Relaxed surfaces of CoCrO4 (Cmcm)

Miller indices refer to the conventional cell with roughly a = 5.5 Å, b = 8.3 Å, c = 6.2 Å. A slab's termination, or an adsorbate's site, needn't be the most stable one. Unless it was free, the lattice is the bulk crystal's, which may come from another functional.

A (112) slab with H added as an adsorbate (8 Co, 8 Cr, 1 H and 32 O atoms, net moment 1 μB), relaxed in r2SCAN+U with the first 14 atoms held:
49
Lattice="4.958 0 0 1.1523 11.1072 0 0 0 23.7631" pbc="T T F"
O 4.547 10.938 5.626
O 2.841 8.747 5.67
O 3.301 2.788 6.085
O 2.372 5.386 6.148
Cr 3.318 10.175 6.383
O 0.96 0.171 6.533
Co 4.351 1.26 6.667
Co 2.937 7.135 6.76
Cr 2.496 3.936 6.948
O 0.988 3.364 7.364
O 4.748 6.763 7.43
O 3.851 9.742 7.864
O 3.329 4.211 8.307
O 2.117 7.502 8.568
O 4.28 1.489 8.697
Cr 5.503 6.931 8.86
Co 5.007 3.424 9.125
O 1.336 10.109 9.194
Co 3.05 9.142 9.588
O 0.586 5.48 9.696
Cr 4.343 0.234 9.841
O 4.72 7.983 9.789
O 1.693 2.684 10.111
O 3.947 10.864 10.326
O 4.063 3.565 10.934
O 0.186 0.686 11.161
Cr 2.512 3.118 11.427
O 3.301 6.482 11.534
O 2.461 8.992 11.588
Co 4.984 5.327 11.679
O 1.76 4.378 12.074
Co 2.979 11.034 12.139
Cr 2.51 7.548 12.443
O 2.505 1.86 12.577
O 0.947 6.966 12.753
O 4.658 10.278 12.984
O 4.33 4.609 13.362
O 0.895 0.018 13.933
O 3.266 7.733 13.87
Cr 5.489 10.549 14.34
Co 2.278 2.059 14.596
Co 5.059 7.309 14.567
Cr 4.521 4.325 14.953
O 5.609 9.098 15.135
O 3.551 0.618 15.203
O 0.529 2.751 15.223
O 3.058 3.64 15.432
H 4.856 2.062 15.505
O 4.974 5.738 15.724

A (112) slab with H added as an adsorbate (8 Co, 8 Cr, 1 H and 32 O atoms, net moment 1 μB), relaxed in r2SCAN+U with the first 14 atoms held:
49
Lattice="4.958 0 0 1.1523 11.1072 0 0 0 23.7631" pbc="T T F"
O 4.547 10.938 5.626
O 2.841 8.747 5.67
O 3.301 2.788 6.085
O 2.372 5.386 6.148
Cr 3.318 10.175 6.383
O 0.96 0.171 6.533
Co 4.351 1.26 6.667
Co 2.937 7.135 6.76
Cr 2.496 3.936 6.948
O 0.988 3.364 7.364
O 4.748 6.763 7.43
O 3.851 9.742 7.864
O 3.329 4.211 8.307
O 2.117 7.502 8.568
O 4.288 1.521 8.699
Cr 5.503 6.924 8.863
Co 4.997 3.455 9.147
O 1.334 10.132 9.163
Co 3.045 9.15 9.558
O 0.573 5.478 9.715
Cr 4.347 0.252 9.826
O 4.726 7.992 9.774
O 1.684 2.723 10.121
O 3.949 10.885 10.291
O 4.038 3.6 11.031
O 0.189 0.687 11.154
Cr 2.482 3.112 11.463
O 3.275 6.492 11.454
O 2.47 9.02 11.522
Co 4.937 5.32 11.737
Co 2.982 10.997 12.103
O 1.703 4.321 12.173
Cr 2.484 7.561 12.354
O 2.528 1.797 12.543
O 0.908 7.018 12.575
O 4.692 10.223 12.906
O 4.323 5.157 13.618
O 3.183 7.732 13.81
O 2.065 11.052 13.93
Cr 5.498 10.417 14.288
Co 4.973 7.097 14.389
Co 2.261 1.791 14.554
O 0.701 2.922 14.639
Cr 4.555 4.084 14.943
O 5.594 8.923 14.997
O 3.503 0.405 15.192
O 3.142 3.443 15.439
O 5.141 5.64 15.832
H 0.709 5.59 16.634

A (112) slab with H added as an adsorbate (8 Co, 8 Cr, 1 H and 32 O atoms, net moment 1 μB), relaxed in r2SCAN+U with the first 14 atoms held:
49
Lattice="4.958 0 0 1.1523 11.1072 0 0 0 23.7631" pbc="T T F"
O 4.547 10.938 5.626
O 2.841 8.747 5.67
O 3.301 2.788 6.085
O 2.372 5.386 6.148
Cr 3.318 10.175 6.383
O 0.96 0.171 6.533
Co 4.351 1.26 6.667
Co 2.937 7.135 6.76
Cr 2.496 3.936 6.948
O 0.988 3.364 7.364
O 4.748 6.763 7.43
O 3.851 9.742 7.864
O 3.329 4.211 8.307
O 2.117 7.502 8.568
O 4.284 1.515 8.691
Cr 5.498 6.926 8.869
Co 5.007 3.476 9.138
O 1.341 10.126 9.161
Co 3.042 9.13 9.558
O 5.525 5.496 9.731
Cr 4.346 0.247 9.812
O 4.72 7.995 9.783
O 1.705 2.743 10.082
O 3.95 10.867 10.28
O 4.075 3.588 10.989
O 0.184 0.692 11.14
Cr 2.516 3.132 11.416
O 3.351 6.487 11.573
O 2.491 9.008 11.558
Co 4.959 5.278 11.857
O 1.764 4.358 12.127
Co 2.977 11.003 12.056
Cr 2.543 7.574 12.44
O 2.516 1.811 12.487
O 0.976 7.026 12.724
O 4.639 10.313 13.001
O 4.418 4.678 13.639
O 0.88 0.148 13.898
O 3.284 7.814 13.872
Cr 5.459 10.655 14.347
Co 2.003 1.718 14.408
Co 5.118 7.493 14.498
O 1.408 3.355 15.11
O 3.492 0.693 15.185
Cr 5.109 4.508 15.15
O 5.62 9.252 15.187
O 0.629 6.045 15.617
H 2.938 3.919 15.828
O 3.847 3.947 16.203

A (112) slab (8 Co, 8 Cr and 32 O atoms), relaxed in r2SCAN+U with the first 14 atoms held:
48
Lattice="4.958 0 0 1.1523 11.1072 0 0 0 23.7631" pbc="T T F"
O 4.547 10.938 5.626
O 2.841 8.747 5.67
O 3.301 2.788 6.085
O 2.372 5.386 6.148
Cr 3.318 10.175 6.383
O 0.96 0.171 6.533
Co 4.351 1.26 6.667
Co 2.937 7.135 6.76
Cr 2.496 3.936 6.948
O 0.988 3.364 7.364
O 4.748 6.763 7.43
O 3.851 9.742 7.864
O 3.329 4.211 8.307
O 2.117 7.502 8.568
O 4.28 1.491 8.7
Cr 5.504 6.928 8.86
Co 5.004 3.424 9.129
O 1.337 10.11 9.189
Co 3.051 9.142 9.583
O 0.584 5.476 9.695
Cr 4.345 0.233 9.841
O 4.721 7.981 9.787
O 1.69 2.663 10.108
O 3.95 10.86 10.326
O 4.042 3.591 10.943
O 0.191 0.682 11.16
Cr 2.494 3.112 11.427
O 3.272 6.472 11.486
O 2.451 8.976 11.575
Co 4.942 5.311 11.685
O 1.697 4.343 12.079
Co 2.989 11.028 12.139
Cr 2.49 7.526 12.411
O 2.558 1.855 12.569
O 0.919 6.952 12.703
O 4.666 10.244 12.961
O 4.144 4.715 13.406
O 3.245 7.694 13.841
O 2.049 11.088 13.905
Cr 5.498 10.518 14.32
Co 5.056 7.319 14.512
Co 2.489 2.09 14.603
O 0.916 3.171 14.737
Cr 4.674 4.282 14.886
O 5.619 9.069 15.123
O 3.54 0.561 15.182
O 3.438 3.524 15.641
O 5.155 5.708 15.602
